Relaxed surfaces of YTl2 (Cmmm)

Miller indices refer to the conventional cell with roughly a = 4.7 Å, b = 14.7 Å, c = 4.7 Å. A slab's termination, or an adsorbate's site, needn't be the most stable one. Unless it was free, the lattice is the bulk crystal's, which may come from another functional.

A (100) slab (16 Tl and 8 Y atoms), relaxed in RPBE with the first 12 atoms held:
24
Lattice="4.7578 0 0 0 15.0042 0 0 0 22.4869" pbc="T T F"
Tl 2.379 0 10.046
Y 0 2.321 10.046
Tl 2.379 4.848 10.046
Tl 0 7.502 10.046
Tl 2.379 10.156 10.046
Y 0 12.683 10.046
Tl 0 0 12.441
Tl 2.379 2.654 12.441
Y 0 5.181 12.441
Tl 2.379 7.502 12.441
Y 0 9.823 12.441
Tl 2.379 12.35 12.441
Tl 0 0 7.156
Tl 2.379 7.502 7.409
Tl 2.379 2.741 7.545
Tl 2.379 12.263 7.545
Y 0 5.185 7.842
Y 0 9.819 7.842
Y 0 2.317 14.645
Y 0 12.687 14.645
Tl 2.379 4.761 14.942
Tl 2.379 10.243 14.942
Tl 2.379 0 15.077
Tl 0 7.502 15.331

A (100) slab (16 Tl and 8 Y atoms), relaxed in RPBE with the first 12 atoms held:
24
Lattice="4.7578 0 0 0 15.0042 0 0 0 22.4869" pbc="T T F"
Tl 0 0 5.906
Tl 2.379 7.502 6.159
Tl 2.379 2.741 6.295
Tl 2.379 12.263 6.295
Y 0 5.185 6.592
Y 0 9.819 6.592
Tl 2.379 0 8.796
Y 0 2.321 8.796
Tl 2.379 4.848 8.796
Tl 0 7.502 8.796
Tl 2.379 10.156 8.796
Y 0 12.683 8.796
Tl 0 0 11.183
Tl 2.379 2.648 11.203
Y 0 5.232 11.154
Y 0 9.772 11.154
Tl 2.379 12.356 11.203
Tl 2.379 7.502 11.636
Y 0 2.334 13.383
Y 0 12.671 13.383
Tl 2.379 4.758 13.721
Tl 2.379 10.246 13.721
Tl 2.379 0 13.802
Tl 0 7.502 14.388

A (100) slab with O added as an adsorbate (1 O, 32 Tl and 16 Y atoms), relaxed in RPBE with the first 24 atoms held:
49
Lattice="9.5157 0 0 0 15.0042 0 0 0 22.4869" pbc="T T F"
Tl 0 0 5.906
Tl 4.758 0 5.906
Tl 2.379 7.502 6.159
Tl 7.137 7.502 6.159
Tl 2.379 2.741 6.295
Tl 7.137 2.741 6.295
Tl 2.379 12.263 6.295
Tl 7.137 12.263 6.295
Y 0 5.185 6.592
Y 4.758 5.185 6.592
Y 0 9.819 6.592
Y 4.758 9.819 6.592
Tl 2.379 0 8.796
Tl 7.137 0 8.796
Y 0 2.321 8.796
Y 4.758 2.321 8.796
Tl 2.379 4.848 8.796
Tl 7.137 4.848 8.796
Tl 0 7.502 8.796
Tl 4.758 7.502 8.796
Tl 2.379 10.156 8.796
Tl 7.137 10.156 8.796
Y 0 12.683 8.796
Y 4.758 12.683 8.796
Y 4.758 5.21 11.104
Y 0 9.775 11.136
Y 4.758 9.797 11.127
Tl 0 0.009 11.169
Tl 4.758 0.012 11.164
Tl 2.418 2.666 11.244
Tl 7.098 2.666 11.244
Tl 2.375 12.367 11.158
Tl 7.141 12.367 11.158
Y 0 5.259 11.361
Tl 2.415 7.537 11.631
Tl 7.101 7.537 11.631
O 0 4.388 13.251
Y 4.758 12.645 13.339
Y 4.758 2.254 13.415
Y 0 2.359 13.424
Y 0 12.659 13.375
Tl 2.333 10.326 13.692
Tl 7.183 10.326 13.692
Tl 2.393 14.943 13.817
Tl 7.123 14.943 13.817
Tl 2.828 5.097 14.014
Tl 6.687 5.097 14.014
Tl 0 7.805 14.336
Tl 4.758 8.166 14.524

A (100) slab (32 Tl and 16 Y atoms), relaxed in RPBE with the first 24 atoms held:
48
Lattice="9.5157 0 0 0 15.0042 0 0 0 22.4869" pbc="T T F"
Tl 0 0 5.906
Tl 4.758 0 5.906
Tl 2.379 7.502 6.159
Tl 7.137 7.502 6.159
Tl 2.379 2.741 6.295
Tl 7.137 2.741 6.295
Tl 2.379 12.263 6.295
Tl 7.137 12.263 6.295
Y 0 5.185 6.592
Y 4.758 5.185 6.592
Y 0 9.819 6.592
Y 4.758 9.819 6.592
Tl 2.379 0 8.796
Tl 7.137 0 8.796
Y 0 2.321 8.796
Y 4.758 2.321 8.796
Tl 2.379 4.848 8.796
Tl 7.137 4.848 8.796
Tl 0 7.502 8.796
Tl 4.758 7.502 8.796
Tl 2.379 10.156 8.796
Tl 7.137 10.156 8.796
Y 0 12.683 8.796
Y 4.758 12.683 8.796
Tl 4.758 0.008 11.176
Tl 2.379 2.643 11.185
Tl 7.136 2.643 11.185
Y 0 5.223 11.156
Y 4.758 5.218 11.158
Y 0 9.774 11.161
Y 4.758 9.773 11.157
Tl 2.378 12.362 11.183
Tl 7.137 12.362 11.183
Tl 0 15 11.176
Tl 2.38 7.496 11.609
Tl 7.136 7.496 11.609
Y 0 2.319 13.373
Y 4.758 2.337 13.384
Y 0 12.662 13.375
Y 4.758 12.679 13.365
Tl 2.374 4.745 13.695
Tl 7.142 4.745 13.695
Tl 2.386 10.251 13.686
Tl 7.129 10.251 13.686
Tl 2.379 15.001 13.784
Tl 7.137 15.001 13.784
Tl 0 7.5 14.359
Tl 4.758 7.491 14.365
